Relaxed crystal structures

Ti2CuIn (P4/mmm), relaxed in r2SCAN:
{"group": "P4/mmm", "cell": {"a": 2.89, "c": 8.023}, "sites": [["Cu", "1a", 0, 0, 0], ["In", "1b", 0, 0, 0.5], ["Ti", "2h", 0.5, 0.5, 0.2174]]}

Ti2ZnIn (P4/mmm), relaxed in r2SCAN:
{"group": "P4/mmm", "cell": {"a": 2.894, "c": 8.288}, "sites": [["Zn", "1a", 0, 0, 0], ["In", "1b", 0, 0, 0.5], ["Ti", "2h", 0.5, 0.5, 0.2268]]}

Ti2ZnIn (P4/mmm), relaxed in PBEsol:
{"group": "P4/mmm", "cell": {"a": 2.871, "c": 8.072}, "sites": [["Zn", "1a", 0, 0, 0], ["In", "1b", 0, 0, 0.5], ["Ti", "2h", 0.5, 0.5, 0.226]]}

In3Te2 (P-3m1), relaxed in r2SCAN:
{"group": "P-3m1", "cell": {"a": 4.29, "c": 10.276}, "sites": [["In", "1a", 0, 0, 0], ["In", "2d", "1/3", "2/3", 0.1973], ["Te", "2d", "1/3", "2/3", 0.6575]]}

Na2CuIn3 (Cm), relaxed in r2SCAN:
{"group": "Cm", "cell": {"a": 10.873, "b": 4.765, "c": 7.677, "beta": 132.69}, "sites": [["Na", "2a", 0, 0, 0], ["Na", "2a", 0.1344, 0, 0.6157], ["Cu", "2a", 0.3873, 0, 0.551], ["In", "2a", 0.397, 0, 0.216], ["In", "2a", 0.6838, 0, 0.9652], ["In", "2a", 0.7501, 0, 0.4203]]}
